Relaxed surfaces of NbMo2O8 (P21/m)

Miller indices refer to the conventional cell with roughly a = 4.0 Å, b = 16.4 Å, c = 8.8 Å, beta = 90.3°. A slab's termination, or an adsorbate's site, needn't be the most stable one. Unless it was free, the lattice is the bulk crystal's, which may come from another functional.

A (100) slab with H added as an adsorbate (1 H, 24 Mo, 12 Nb and 96 O atoms, net moment 0.7 μB), relaxed in RPBE with the first 76 atoms held:
133
Lattice="8.823 0 0 0 16.5745 0 0 0 27.8586" pbc="T T F"
O 0.77 10.411 5.797
O 0.77 14.45 5.797
O 4.061 12.431 5.866
O 6.057 9.138 6.003
O 6.057 15.723 6.003
O 1.641 4.144 6.119
Mo 0.871 10.438 7.474
Mo 0.871 14.423 7.474
Nb 3.945 12.431 7.575
Mo 6.089 9.213 7.669
Mo 6.089 15.648 7.669
Nb 1.69 4.144 7.821
O 1.571 8.727 7.845
O 0.227 12.431 7.83
O 1.571 16.135 7.845
O 2.533 11.101 7.905
O 2.533 13.761 7.905
O 4.387 0.029 8.059
O 1.022 2.112 8.143
O 3.396 2.819 8.142
O 3.396 5.468 8.142
O 1.022 6.175 8.143
O 4.387 8.258 8.059
O 7.772 10.386 8.069
O 5.462 11.112 8.103
O 5.462 13.749 8.103
O 7.772 14.476 8.069
O 7.272 0.536 8.156
O 7.272 7.751 8.156
O 6.217 2.827 8.257
O 8.493 4.144 8.325
O 6.217 5.46 8.257
Mo 2.761 0.922 8.507
Mo 2.761 7.365 8.507
Nb 7.116 12.431 8.496
Mo 7.929 2.179 8.699
Mo 7.929 6.108 8.699
Nb 4.89 4.144 8.763
O 2.765 0.799 10.188
O 2.765 7.489 10.188
O 7.181 12.431 10.225
O 7.971 2.074 10.388
O 7.971 6.213 10.388
O 0.834 10.376 10.443
O 3.95 12.431 10.394
O 0.834 14.485 10.443
O 4.909 4.144 10.5
O 6.061 9.119 10.579
O 6.061 15.742 10.579
O 1.714 4.144 10.651
Mo 0.9 10.446 12.132
Nb 3.945 12.431 12.133
Mo 0.9 14.416 12.132
Mo 6.088 9.216 12.262
Mo 6.088 15.646 12.262
Nb 1.731 4.144 12.384
O 2.59 11.094 12.523
O 0.313 12.431 12.497
O 2.59 13.768 12.523
O 1.575 8.768 12.562
O 7.785 10.398 12.64
O 5.456 11.103 12.632
O 5.456 13.758 12.632
O 7.785 14.464 12.64
O 1.575 16.094 12.562
O 4.434 0 12.679
O 1.082 2.111 12.719
O 3.411 2.816 12.726
O 3.411 5.471 12.726
O 1.082 6.177 12.719
O 4.434 8.287 12.679
O 7.292 0.481 12.797
O 6.278 2.807 12.835
O 6.278 5.48 12.835
O 7.292 7.806 12.797
O 8.554 4.144 12.861
Nb 7.135 12.431 12.975
Mo 2.784 0.919 13.088
Mo 2.784 7.368 13.088
Mo 7.987 2.15 13.219
Nb 4.946 4.144 13.198
Mo 7.987 6.137 13.219
O 7.154 12.431 14.708
O 2.802 0.827 14.774
O 2.801 7.461 14.774
O 3.955 12.424 14.834
O 8.064 2.071 14.91
O 8.065 6.216 14.91
O 0.901 10.372 14.945
O 0.895 14.491 14.94
O 1.681 4.142 14.984
O 4.933 4.144 14.989
O 6.123 9.132 15.091
O 6.115 15.727 15.087
Mo 0.938 10.474 16.635
Nb 3.977 12.428 16.571
Mo 0.936 14.387 16.63
Nb 1.742 4.143 16.719
Mo 6.12 9.216 16.778
Mo 6.115 15.643 16.773
O 3.391 2.831 17.048
O 3.392 5.46 17.032
O 0.363 12.432 17.021
O 2.646 11.117 17.091
O 2.646 13.746 17.075
O 1.104 2.114 17.214
O 6.299 2.802 17.165
Nb 4.974 4.146 17.243
O 6.299 5.486 17.168
O 1.106 6.17 17.223
O 4.478 8.323 17.2
O 1.593 8.815 17.182
O 7.84 10.4 17.188
O 5.473 11.109 17.184
O 5.47 13.751 17.182
O 7.837 14.461 17.182
O 1.588 16.045 17.18
O 4.474 16.539 17.199
O 8.613 4.144 17.333
O 7.271 0.446 17.401
O 7.276 7.839 17.409
Nb 7.166 12.431 17.515
Mo 2.789 0.923 17.581
Mo 2.792 7.362 17.579
Mo 7.997 2.167 17.726
Mo 8 6.117 17.734
O 4.806 4.158 19.142
O 2.873 7.35 19.25
O 7.21 12.433 19.22
O 2.866 0.929 19.251
O 8.007 2.208 19.407
O 8 6.069 19.415
H 5.442 4.23 19.87

A (100) slab with H added as an adsorbate (1 H, 24 Mo, 12 Nb and 96 O atoms, net moment 0.6 μB), relaxed in RPBE with the first 76 atoms held:
133
Lattice="8.823 0 0 0 16.5745 0 0 0 27.8586" pbc="T T F"
O 0.77 10.411 5.797
O 0.77 14.45 5.797
O 4.061 12.431 5.866
O 6.057 9.138 6.003
O 6.057 15.723 6.003
O 1.641 4.144 6.119
Mo 0.871 10.438 7.474
Mo 0.871 14.423 7.474
Nb 3.945 12.431 7.575
Mo 6.089 9.213 7.669
Mo 6.089 15.648 7.669
Nb 1.69 4.144 7.821
O 1.571 8.727 7.845
O 0.227 12.431 7.83
O 1.571 16.135 7.845
O 2.533 11.101 7.905
O 2.533 13.761 7.905
O 4.387 0.029 8.059
O 1.022 2.112 8.143
O 3.396 2.819 8.142
O 3.396 5.468 8.142
O 1.022 6.175 8.143
O 4.387 8.258 8.059
O 7.772 10.386 8.069
O 5.462 11.112 8.103
O 5.462 13.749 8.103
O 7.772 14.476 8.069
O 7.272 0.536 8.156
O 7.272 7.751 8.156
O 6.217 2.827 8.257
O 8.493 4.144 8.325
O 6.217 5.46 8.257
Mo 2.761 0.922 8.507
Mo 2.761 7.365 8.507
Nb 7.116 12.431 8.496
Mo 7.929 2.179 8.699
Mo 7.929 6.108 8.699
Nb 4.89 4.144 8.763
O 2.765 0.799 10.188
O 2.765 7.489 10.188
O 7.181 12.431 10.225
O 7.971 2.074 10.388
O 7.971 6.213 10.388
O 0.834 10.376 10.443
O 3.95 12.431 10.394
O 0.834 14.485 10.443
O 4.909 4.144 10.5
O 6.061 9.119 10.579
O 6.061 15.742 10.579
O 1.714 4.144 10.651
Mo 0.9 10.446 12.132
Nb 3.945 12.431 12.133
Mo 0.9 14.416 12.132
Mo 6.088 9.216 12.262
Mo 6.088 15.646 12.262
Nb 1.731 4.144 12.384
O 2.59 11.094 12.523
O 0.313 12.431 12.497
O 2.59 13.768 12.523
O 1.575 8.768 12.562
O 7.785 10.398 12.64
O 5.456 11.103 12.632
O 5.456 13.758 12.632
O 7.785 14.464 12.64
O 1.575 16.094 12.562
O 4.434 0 12.679
O 1.082 2.111 12.719
O 3.411 2.816 12.726
O 3.411 5.471 12.726
O 1.082 6.177 12.719
O 4.434 8.287 12.679
O 7.292 0.481 12.797
O 6.278 2.807 12.835
O 6.278 5.48 12.835
O 7.292 7.806 12.797
O 8.554 4.144 12.861
Nb 7.135 12.431 12.975
Mo 2.784 0.919 13.088
Mo 2.783 7.369 13.089
Mo 7.987 2.151 13.221
Nb 4.948 4.143 13.199
Mo 7.989 6.138 13.217
O 7.156 12.429 14.708
O 2.804 0.823 14.774
O 2.798 7.466 14.774
O 3.959 12.437 14.837
O 8.053 2.079 14.911
O 8.075 6.221 14.906
O 1.675 4.135 14.976
O 4.933 4.136 14.995
O 0.902 10.352 14.954
O 0.909 14.479 14.951
O 6.12 9.142 15.086
O 6.131 15.722 15.09
Mo 0.944 10.464 16.643
Nb 3.985 12.431 16.575
Mo 0.947 14.381 16.641
Nb 1.748 4.135 16.71
Mo 6.12 9.217 16.773
Mo 6.132 15.643 16.777
O 3.403 2.826 17.028
O 3.393 5.468 17.004
O 0.37 12.42 17.029
O 6.318 5.483 17.096
O 2.654 11.108 17.075
O 2.655 13.735 17.1
O 1.121 2.106 17.204
Nb 4.992 4.137 17.229
O 1.104 6.162 17.214
O 4.475 8.313 17.194
O 1.594 8.808 17.209
O 7.841 10.394 17.188
O 5.475 11.106 17.188
O 5.483 13.749 17.184
O 7.85 14.454 17.193
O 1.607 16.039 17.183
O 4.49 16.537 17.199
O 6.289 2.79 17.281
O 8.624 4.124 17.349
O 7.29 0.443 17.397
O 7.272 7.836 17.399
Nb 7.173 12.426 17.521
Mo 2.804 0.922 17.575
Mo 2.8 7.346 17.57
Mo 7.996 6.113 17.714
Mo 8.03 2.154 17.765
O 4.788 4.255 19.124
O 2.88 0.939 19.245
O 2.91 7.289 19.243
O 7.216 12.423 19.226
O 8.097 2.142 19.441
O 7.987 6.073 19.394
H 4.509 4.955 19.732

A (100) slab (24 Mo, 12 Nb and 96 O atoms), relaxed in RPBE with the first 76 atoms held:
132
Lattice="8.823 0 0 0 16.5745 0 0 0 27.8586" pbc="T T F"
O 0.77 10.411 5.797
O 0.77 14.45 5.797
O 4.061 12.431 5.866
O 6.057 9.138 6.003
O 6.057 15.723 6.003
O 1.641 4.144 6.119
Mo 0.871 10.438 7.474
Mo 0.871 14.423 7.474
Nb 3.945 12.431 7.575
Mo 6.089 9.213 7.669
Mo 6.089 15.648 7.669
Nb 1.69 4.144 7.821
O 1.571 8.727 7.845
O 0.227 12.431 7.83
O 1.571 16.135 7.845
O 2.533 11.101 7.905
O 2.533 13.761 7.905
O 4.387 0.029 8.059
O 1.022 2.112 8.143
O 3.396 2.819 8.142
O 3.396 5.468 8.142
O 1.022 6.175 8.143
O 4.387 8.258 8.059
O 7.772 10.386 8.069
O 5.462 11.112 8.103
O 5.462 13.749 8.103
O 7.772 14.476 8.069
O 7.272 0.536 8.156
O 7.272 7.751 8.156
O 6.217 2.827 8.257
O 8.493 4.144 8.325
O 6.217 5.46 8.257
Mo 2.761 0.922 8.507
Mo 2.761 7.365 8.507
Nb 7.116 12.431 8.496
Mo 7.929 2.179 8.699
Mo 7.929 6.108 8.699
Nb 4.89 4.144 8.763
O 2.765 0.799 10.188
O 2.765 7.489 10.188
O 7.181 12.431 10.225
O 7.971 2.074 10.388
O 7.971 6.213 10.388
O 0.834 10.376 10.443
O 3.95 12.431 10.394
O 0.834 14.485 10.443
O 4.909 4.144 10.5
O 6.061 9.119 10.579
O 6.061 15.742 10.579
O 1.714 4.144 10.651
Mo 0.9 10.446 12.132
Nb 3.945 12.431 12.133
Mo 0.9 14.416 12.132
Mo 6.088 9.216 12.262
Mo 6.088 15.646 12.262
Nb 1.731 4.144 12.384
O 2.59 11.094 12.523
O 0.313 12.431 12.497
O 2.59 13.768 12.523
O 1.575 8.768 12.562
O 7.785 10.398 12.64
O 5.456 11.103 12.632
O 5.456 13.758 12.632
O 7.785 14.464 12.64
O 1.575 16.094 12.562
O 4.434 0 12.679
O 1.082 2.111 12.719
O 3.411 2.816 12.726
O 3.411 5.471 12.726
O 1.082 6.177 12.719
O 4.434 8.287 12.679
O 7.292 0.481 12.797
O 6.278 2.807 12.835
O 6.278 5.48 12.835
O 7.292 7.806 12.797
O 8.554 4.144 12.861
Nb 7.136 12.431 12.976
Mo 2.781 0.928 13.095
Mo 2.781 7.359 13.095
Mo 7.968 2.158 13.225
Nb 4.924 4.144 13.228
Mo 7.968 6.13 13.225
O 7.153 12.43 14.709
O 2.809 0.836 14.779
O 2.809 7.45 14.779
O 8.034 2.088 14.915
O 8.034 6.199 14.915
O 3.949 12.427 14.863
O 4.919 4.143 14.966
O 0.907 10.369 14.961
O 0.906 14.493 14.961
O 1.693 4.144 15.122
O 6.099 9.09 15.16
O 6.097 15.77 15.159
Nb 3.972 12.429 16.599
Mo 0.941 10.467 16.651
Mo 0.941 14.394 16.651
Mo 6.106 9.209 16.842
Mo 6.105 15.652 16.841
Nb 1.756 4.144 16.852
O 0.383 12.431 17.02
O 2.654 11.11 17.115
O 2.655 13.752 17.11
O 1.598 8.822 17.186
O 7.849 10.403 17.199
O 5.476 11.105 17.21
O 5.476 13.755 17.209
O 7.848 14.459 17.198
O 1.597 16.039 17.186
O 1.101 2.103 17.276
O 3.409 2.826 17.253
O 3.409 5.461 17.253
O 1.1 6.184 17.278
O 4.483 8.316 17.289
O 4.483 16.545 17.289
O 7.3 0.438 17.501
O 6.336 2.812 17.455
O 8.642 4.143 17.518
O 6.337 5.475 17.455
O 7.301 7.849 17.504
Nb 7.181 12.431 17.524
Mo 2.781 0.925 17.677
Mo 2.781 7.361 17.678
Nb 4.925 4.144 17.785
Mo 8.001 2.148 17.873
Mo 8.002 6.138 17.875
O 7.236 12.431 19.226
O 2.812 0.852 19.343
O 2.812 7.435 19.344
O 8.111 2.118 19.548
O 4.811 4.144 19.494
O 8.11 6.167 19.551
